Relaxed structures from a DFT study of interstitial W at the 30° Shockley partial in Si (Fd-3m)

They can include metastable forms and reference structures, such as a clean host or a free molecule. Learned potentials proposed many of the starting structures, and made any amorphous part.

The defect in the dipole's cell (Si576W, charge +2), relaxed in r2SCAN:
577
Lattice="20.5541 -18.8822 0.9265 19.5229 18.8822 -0.7957 0 0 15.3992" pbc="T T T"
Si 11.993 9.029 -0.318
Si 27.569 9.824 -0.264
Si 16.497 5.887 -0.151
Si 25.381 6.667 -0.182
Si 25.365 9.02 -0.189
Si 14.232 9.809 -0.203
Si 14.26 12.177 -0.182
Si 16.546 3.531 -0.084
Si 23.219 3.531 -0.072
Si 23.171 5.882 -0.129
Si 18.722 6.667 -0.124
Si 18.706 9.023 -0.139
Si 20.929 9.805 -0.136
Si 20.939 12.162 -0.106
Si 16.502 12.95 -0.116
Si 23.158 12.947 -0.133
Si 23.193 15.304 -0.066
Si 21.012 2.737 -0.047
Si 27.621 2.871 -0.026
Si 16.563 15.309 -0.041
Si 18.803 16.104 -0.017
Si 12.376 -0.411 0.141
Si 18.907 -0.4 0.081
Si 14.547 0.388 0.069
Si 21.111 0.383 0.059
Si 12.421 -2.779 0.268
Si 25.763 -2.725 0.26
Si 28.088 -6.661 0.406
Si 10.289 -6.034 0.437
Si 10.282 -3.725 0.437
Si 30.329 -5.858 0.518
Si 30.355 -3.471 0.488
Si 8.049 -6.724 0.555
Si 5.876 -2.773 0.67
Si 32.617 -2.722 0.836
Si 5.952 -0.392 0.849
Si 3.787 0.408 0.941
Si 39.55 -0.41 1.065
Si 37.357 0.396 1.117
Si 4.065 2.763 1.165
Si 6.332 3.529 1.245
Si 32.828 -0.379 1.284
Si 6.377 5.894 1.321
Si 33.117 3.618 1.456
Si 33.139 5.955 1.489
Si 8.626 6.646 1.52
Si 28.704 6.721 1.615
Si 28.688 9.061 1.634
Si 10.878 9.831 1.585
Si 9.184 -0.625 1.717
Si 10.947 2.694 1.681
Si 30.913 2.867 1.673
Si 13.135 5.878 1.681
Si 26.506 5.91 1.733
Si 15.357 9.029 1.736
Si 24.252 9.797 1.747
Si 13.17 3.515 1.763
Si 19.839 5.88 1.809
Si 15.365 6.667 1.758
Si 22.055 6.663 1.798
Si 22.036 9.016 1.785
Si 17.589 9.807 1.783
Si 24.254 12.148 1.773
Si 17.608 12.166 1.812
Si 19.836 12.951 1.828
Si 28.843 -0.358 1.879
Si 24.462 0.382 1.938
Si 17.674 2.742 1.863
Si 24.301 2.73 1.866
Si 19.89 3.526 1.869
Si 26.475 3.557 1.896
Si 19.889 15.308 1.901
Si 22.113 16.104 1.883
Si 15.591 -0.401 2.043
Si 22.259 -0.407 1.974
Si 11.243 0.367 2.038
Si 17.795 0.389 2.004
Si 17.976 -16.119 2.108
Si 20.198 -15.32 2.084
Si 20.172 -3.539 2.114
Si 15.723 -2.755 2.13
Si 22.388 -2.757 2.121
Si 20.244 -12.962 2.155
Si 15.828 -12.153 2.211
Si 22.473 -12.178 2.171
Si 15.826 -9.805 2.234
Si 22.489 -9.818 2.2
Si 18.042 -9.025 2.196
Si 24.721 -9.039 2.246
Si 18.016 -6.673 2.182
Si 24.71 -6.675 2.224
Si 13.571 -5.905 2.246
Si 20.233 -5.892 2.172
Si 13.524 -3.552 2.194
Si 26.904 -3.521 2.218
Si 26.941 -5.888 2.302
Si 9.168 -2.885 2.329
Si 29.123 -2.693 2.304
Si 30.9 0.608 2.261
Si 29.201 -9.853 2.404
Si 11.389 -9.063 2.353
Si 11.374 -6.724 2.373
Si 31.457 -6.671 2.473
Si 6.941 -5.957 2.499
Si 6.959 -3.617 2.546
Si 33.704 -5.911 2.663
Si 33.755 -3.547 2.743
Si 7.254 0.364 2.699
Si 36.019 -2.777 2.819
Si 2.717 -0.409 2.858
Si 0.526 0.397 2.91
Si 36.295 -0.423 3.038
Si 34.132 0.383 3.129
Si 7.476 2.705 3.154
Si 34.205 2.763 3.322
Si 32.033 6.723 3.431
Si 9.746 3.432 3.539
Si 9.752 5.823 3.479
Si 29.795 6.029 3.547
Si 11.995 9.023 3.536
Si 29.798 3.722 3.556
Si 11.988 6.644 3.581
Si 27.581 9.815 3.586
Si 14.314 2.736 3.73
Si 27.671 2.754 3.742
Si 16.492 5.884 3.7
Si 23.176 5.884 3.721
Si 18.718 6.665 3.728
Si 25.384 6.677 3.674
Si 18.705 9.022 3.711
Si 25.368 9.029 3.661
Si 14.232 9.809 3.651
Si 20.929 9.805 3.714
Si 14.257 12.177 3.675
Si 20.944 12.163 3.742
Si 16.497 12.95 3.74
Si 23.167 12.947 3.715
Si 27.695 0.387 3.801
Si 21.007 2.737 3.807
Si 16.539 3.526 3.768
Si 23.207 3.531 3.794
Si 16.553 15.309 3.818
Si 23.215 15.307 3.78
Si 18.791 16.103 3.84
Si 18.947 -0.399 3.919
Si 25.521 -0.405 3.9
Si 21.149 0.386 3.898
Si 21.282 -16.118 4.001
Si 23.522 -15.323 4.025
Si 19.052 -2.752 4.029
Si 12.222 -0.428 4.048
Si 14.435 0.386 3.951
Si 16.888 -15.312 4.051
Si 16.923 -12.956 4.116
Si 23.578 -12.963 4.099
Si 19.142 -12.172 4.089
Si 19.148 -9.815 4.118
Si 21.372 -9.034 4.121
Si 21.35 -6.678 4.106
Si 16.903 -5.892 4.108
Si 23.575 -5.901 4.134
Si 16.845 -3.54 4.055
Si 23.521 -3.545 4.066
Si 12.413 -2.774 4.125
Si 25.741 -2.751 4.106
Si 25.819 -12.188 4.163
Si 12.512 -9.829 4.249
Si 25.845 -9.82 4.185
Si 14.717 -9.026 4.168
Si 14.693 -6.678 4.159
Si 28.084 -9.041 4.301
Si 28.093 -6.66 4.252
Si 10.245 -5.914 4.295
Si 30.331 -5.842 4.349
Si 10.223 -3.553 4.301
Si 30.347 -3.45 4.287
Si 8.045 -6.721 4.407
Si 5.917 -2.794 4.514
Si 6.131 -0.431 4.637
Si 32.632 -2.739 4.658
Si 3.922 0.39 4.746
Si 30.937 0.604 4.714
Si 32.99 -0.409 5.02
Si 39.501 -0.411 4.955
Si 37.31 0.395 5.018
Si 4.084 2.754 5.006
Si 6.346 3.519 5.08
Si 6.386 5.888 5.162
Si 33.137 3.614 5.264
Si 33.146 5.951 5.329
Si 30.939 2.857 5.374
Si 8.631 6.645 5.365
Si 10.874 9.839 5.43
Si 10.92 2.68 5.548
Si 13.125 5.869 5.537
Si 28.696 6.73 5.504
Si 28.689 9.065 5.504
Si 13.156 3.501 5.62
Si 26.53 3.551 5.647
Si 26.503 5.903 5.589
Si 15.359 6.66 5.611
Si 22.057 6.663 5.648
Si 15.355 9.023 5.587
Si 22.036 9.016 5.635
Si 17.588 9.802 5.634
Si 24.251 9.794 5.6
Si 24.25 12.144 5.628
Si 28.981 -0.374 5.656
Si 17.674 2.743 5.712
Si 24.338 2.738 5.71
Si 19.887 3.527 5.721
Si 19.841 5.88 5.658
Si 17.611 12.162 5.66
Si 19.84 12.949 5.676
Si 19.896 15.307 5.745
Si 22.122 16.105 5.724
Si 15.626 -0.402 5.848
Si 22.237 -0.407 5.849
Si 17.821 0.391 5.825
Si 24.432 0.385 5.822
Si 20.187 -15.319 5.939
Si 17.961 -16.118 5.958
Si 20.239 -12.961 6.007
Si 22.469 -12.175 6.024
Si 22.488 -9.815 6.05
Si 18.041 -9.026 6.047
Si 18.013 -6.673 6.036
Si 20.23 -5.893 6.024
Si 13.531 -3.556 6.043
Si 20.171 -3.539 5.966
Si 15.728 -2.755 5.972
Si 22.386 -2.759 5.971
Si 11.086 0.348 5.989
Si 15.831 -12.153 6.054
Si 15.826 -9.805 6.083
Si 24.722 -9.036 6.098
Si 24.715 -6.673 6.072
Si 13.576 -5.908 6.088
Si 26.949 -5.883 6.148
Si 26.917 -3.516 6.062
Si 29.154 -2.698 6.135
Si 11.39 -9.065 6.177
Si 11.379 -6.728 6.175
Si 29.202 -9.854 6.252
Si 31.448 -6.66 6.315
Si 9.142 -2.874 6.307
Si 6.936 -5.962 6.356
Si 6.942 -3.623 6.426
Si 33.693 -5.905 6.518
Si 33.738 -3.539 6.598
Si 35.999 -2.77 6.675
Si 2.779 -0.407 6.658
Si 0.585 0.397 6.724
Si 7.089 0.394 6.652
Si 36.171 -0.407 6.926
Si 9.139 -0.622 6.962
Si 33.969 0.418 7.02
Si 7.448 2.724 7.024
Si 34.17 2.779 7.169
Si 9.744 5.831 7.333
Si 32.035 6.719 7.272
Si 9.731 3.443 7.395
Si 29.847 3.562 7.361
Si 29.834 5.916 7.38
Si 11.982 6.652 7.432
Si 11.99 9.034 7.385
Si 27.57 9.82 7.438
Si 27.669 2.755 7.544
Si 25.38 6.668 7.52
Si 25.365 9.019 7.516
Si 14.231 9.81 7.5
Si 14.258 12.178 7.521
Si 27.825 0.411 7.58
Si 14.328 2.735 7.578
Si 16.547 3.531 7.62
Si 23.215 3.527 7.626
Si 16.498 5.887 7.55
Si 23.171 5.88 7.574
Si 18.723 6.666 7.578
Si 18.706 9.022 7.562
Si 20.929 9.804 7.566
Si 20.939 12.161 7.594
Si 23.158 12.946 7.567
Si 16.5 12.95 7.585
Si 23.194 15.304 7.634
Si 25.62 -0.405 7.715
Si 21.01 2.735 7.654
Si 16.56 15.309 7.659
Si 18.802 16.104 7.683
Si 21.291 -16.118 7.843
Si 12.376 -0.412 7.841
Si 18.908 -0.401 7.781
Si 14.548 0.388 7.77
Si 21.112 0.382 7.758
Si 16.87 -15.317 7.902
Si 23.53 -15.325 7.865
Si 23.583 -12.965 7.942
Si 19.136 -12.174 7.94
Si 16.837 -3.538 7.906
Si 23.528 -3.54 7.912
Si 19.045 -2.754 7.88
Si 25.754 -2.753 7.948
Si 16.914 -12.96 7.966
Si 25.825 -12.195 8.008
Si 19.148 -9.817 7.967
Si 25.846 -9.826 8.032
Si 14.71 -9.032 8.018
Si 21.372 -9.034 7.972
Si 14.682 -6.682 8.011
Si 21.354 -6.677 7.954
Si 16.893 -5.892 7.959
Si 23.58 -5.898 7.981
Si 12.42 -2.779 7.968
Si 12.497 -9.817 8.097
Si 28.084 -9.043 8.15
Si 28.089 -6.662 8.102
Si 10.288 -6.035 8.137
Si 10.282 -3.726 8.138
Si 30.334 -3.456 8.14
Si 30.326 -5.844 8.202
Si 8.049 -6.728 8.258
Si 5.876 -2.773 8.371
Si 32.606 -2.734 8.522
Si 5.951 -0.392 8.55
Si 3.786 0.409 8.643
Si 39.554 -0.41 8.769
Si 37.361 0.395 8.819
Si 32.863 -0.396 8.947
Si 4.064 2.763 8.866
Si 6.332 3.53 8.945
Si 6.377 5.895 9.021
Si 33.121 3.607 9.134
Si 33.139 5.946 9.178
Si 8.625 6.649 9.221
Si 30.915 2.855 9.304
Si 28.712 6.709 9.313
Si 28.693 9.052 9.337
Si 10.873 9.845 9.285
Si 9.183 -0.624 9.417
Si 10.947 2.694 9.381
Si 26.504 3.551 9.444
Si 13.134 5.88 9.381
Si 26.511 5.91 9.439
Si 15.356 9.029 9.437
Si 24.253 9.799 9.449
Si 13.17 3.517 9.464
Si 19.842 5.878 9.511
Si 15.365 6.667 9.459
Si 22.058 6.661 9.501
Si 22.038 9.015 9.487
Si 17.588 9.808 9.483
Si 24.254 12.148 9.474
Si 17.607 12.167 9.512
Si 19.836 12.951 9.528
Si 28.842 -0.395 9.552
Si 24.466 0.377 9.628
Si 17.679 2.742 9.566
Si 24.32 2.727 9.557
Si 19.897 3.524 9.573
Si 19.888 15.308 9.601
Si 22.113 16.104 9.583
Si 15.593 -0.401 9.742
Si 22.261 -0.41 9.674
Si 11.243 0.368 9.738
Si 17.798 0.389 9.704
Si 17.967 -16.119 9.798
Si 20.193 -15.32 9.783
Si 20.173 -3.54 9.813
Si 15.723 -2.755 9.83
Si 22.391 -2.762 9.818
Si 30.899 0.591 9.807
Si 20.243 -12.963 9.854
Si 15.827 -12.157 9.906
Si 22.473 -12.179 9.87
Si 15.824 -9.808 9.931
Si 22.488 -9.82 9.899
Si 18.04 -9.027 9.895
Si 24.721 -9.041 9.945
Si 18.015 -6.674 9.881
Si 24.709 -6.679 9.922
Si 13.571 -5.907 9.945
Si 20.232 -5.894 9.871
Si 13.525 -3.553 9.894
Si 26.902 -3.528 9.913
Si 26.94 -5.892 10
Si 9.168 -2.884 10.029
Si 29.127 -2.707 9.989
Si 29.2 -9.849 10.104
Si 11.391 -9.066 10.051
Si 11.376 -6.727 10.073
Si 31.449 -6.65 10.169
Si 6.942 -5.956 10.199
Si 6.96 -3.617 10.246
Si 33.698 -5.905 10.366
Si 33.744 -3.539 10.441
Si 7.255 0.366 10.398
Si 36.014 -2.777 10.518
Si 2.717 -0.409 10.56
Si 0.526 0.397 10.613
Si 36.293 -0.424 10.738
Si 34.126 0.38 10.823
Si 7.476 2.706 10.853
Si 34.207 2.755 11.005
Si 32.038 6.716 11.123
Si 9.746 3.433 11.238
Si 29.822 3.707 11.201
Si 9.752 5.825 11.178
Si 11.992 9.031 11.234
Si 27.625 2.776 11.345
Si 29.801 6.021 11.255
Si 11.986 6.649 11.28
Si 27.583 9.814 11.283
Si 14.314 2.736 11.429
Si 16.492 5.883 11.4
Si 23.182 5.882 11.424
Si 18.719 6.664 11.427
Si 25.39 6.678 11.369
Si 18.705 9.021 11.41
Si 25.37 9.028 11.363
Si 14.23 9.812 11.351
Si 20.929 9.806 11.414
Si 14.254 12.182 11.375
Si 20.945 12.163 11.441
Si 23.167 12.949 11.415
Si 16.496 12.952 11.44
Si 27.691 0.293 11.473
Si 21.027 2.739 11.509
Si 16.54 3.525 11.468
Si 23.238 3.529 11.489
Si 16.55 15.311 11.518
Si 23.215 15.307 11.479
Si 18.789 16.104 11.539
Si 18.95 -0.398 11.619
Si 25.498 -0.42 11.604
Si 14.435 0.386 11.65
Si 21.154 0.386 11.596
Si 21.278 -16.117 11.7
Si 16.891 -15.313 11.749
Si 23.52 -15.322 11.724
Si 19.055 -2.752 11.728
Si 12.223 -0.428 11.747
Si 16.922 -12.957 11.813
Si 23.578 -12.962 11.798
Si 19.142 -12.173 11.788
Si 19.146 -9.816 11.817
Si 21.37 -9.037 11.821
Si 21.348 -6.681 11.805
Si 16.904 -5.893 11.808
Si 23.573 -5.907 11.833
Si 23.517 -3.553 11.766
Si 16.847 -3.54 11.754
Si 12.414 -2.774 11.824
Si 25.736 -2.761 11.801
Si 25.819 -12.186 11.864
Si 12.513 -9.832 11.948
Si 25.844 -9.818 11.885
Si 14.718 -9.028 11.867
Si 14.694 -6.679 11.858
Si 28.084 -9.037 12.002
Si 28.092 -6.655 11.953
Si 10.246 -5.914 11.993
Si 10.224 -3.553 12
Si 30.34 -3.425 11.998
Si 8.046 -6.721 12.106
Si 30.326 -5.827 12.058
Si 5.917 -2.793 12.212
Si 30.911 0.55 12.206
Si 6.131 -0.43 12.336
Si 32.628 -2.721 12.365
Si 3.924 0.391 12.445
Si 32.977 -0.378 12.727
Si 39.494 -0.411 12.658
Si 37.299 0.395 12.722
Si 4.084 2.755 12.705
Si 6.346 3.52 12.779
Si 6.386 5.889 12.862
Si 31.047 2.85 13.013
Si 33.217 3.628 12.993
Si 33.142 5.97 13.034
Si 8.631 6.646 13.065
Si 10.874 9.842 13.131
Si 29.04 -0.479 13.218
Si 10.92 2.68 13.246
Si 13.125 5.869 13.234
Si 28.708 6.737 13.203
Si 28.693 9.072 13.202
W 28.826 1.993 13.278
Si 13.155 3.5 13.317
Si 26.52 5.916 13.283
Si 15.359 6.659 13.309
Si 22.057 6.664 13.345
Si 15.355 9.023 13.284
Si 22.036 9.016 13.334
Si 17.588 9.803 13.332
Si 24.251 9.796 13.298
Si 24.25 12.146 13.328
Si 17.679 2.743 13.409
Si 24.354 2.726 13.42
Si 19.893 3.526 13.417
Si 26.539 3.571 13.393
Si 19.842 5.88 13.357
Si 17.612 12.162 13.358
Si 19.841 12.949 13.374
Si 19.895 15.307 13.443
Si 22.122 16.105 13.422
Si 15.627 -0.401 13.547
Si 17.823 0.391 13.524
Si 24.43 0.381 13.524
Si 20.186 -15.319 13.639
Si 22.234 -0.408 13.552
Si 17.958 -16.119 13.66
Si 20.239 -12.961 13.707
Si 22.469 -12.174 13.723
Si 22.489 -9.813 13.75
Si 18.042 -9.027 13.747
Si 18.013 -6.673 13.736
Si 20.231 -5.893 13.724
Si 13.531 -3.555 13.742
Si 20.172 -3.539 13.667
Si 15.729 -2.755 13.671
Si 22.388 -2.759 13.672
Si 11.087 0.348 13.688
Si 15.837 -12.154 13.754
Si 15.825 -9.804 13.784
Si 24.722 -9.034 13.798
Si 24.714 -6.669 13.774
Si 13.577 -5.907 13.787
Si 26.906 -3.506 13.769
Si 11.394 -9.063 13.876
Si 11.38 -6.727 13.873
Si 26.949 -5.878 13.85
Si 29.162 -2.736 13.91
Si 29.202 -9.852 13.952
Si 31.447 -6.655 14.018
Si 9.142 -2.874 14.005
Si 6.936 -5.96 14.054
Si 6.942 -3.622 14.125
Si 33.691 -5.899 14.219
Si 33.736 -3.529 14.302
Si 35.997 -2.769 14.377
Si 2.779 -0.407 14.356
Si 0.585 0.397 14.422
Si 7.089 0.394 14.351
Si 36.149 -0.405 14.627
Si 9.139 -0.622 14.661
Si 33.939 0.427 14.747
Si 7.448 2.724 14.723
Si 34.187 2.778 14.916
Si 9.745 5.83 15.032
Si 32.036 6.728 14.983
Si 9.731 3.442 15.094
Si 29.833 5.931 15.081
Si 11.983 6.649 15.13
Si 29.815 3.588 15.16
Si 27.831 0.482 15.291
Si 14.327 2.735 15.275
Si 25.637 -0.363 15.415
Si 21.291 -16.117 15.543
Si 16.884 -15.314 15.611
Si 23.531 -15.325 15.564
Si 23.583 -12.965 15.642
Si 19.139 -12.171 15.641
Si 16.838 -3.537 15.606
Si 23.535 -3.523 15.616
Si 19.045 -2.753 15.58
Si 16.916 -12.956 15.67
Si 25.825 -12.195 15.708
Si 19.151 -9.813 15.668
Si 25.846 -9.825 15.732
Si 14.713 -9.029 15.719
Si 21.375 -9.029 15.672
Si 14.684 -6.679 15.711
Si 21.359 -6.669 15.655
Si 16.894 -5.89 15.66
Si 23.587 -5.885 15.683
Si 12.498 -9.809 15.799
Si 28.083 -9.043 15.85
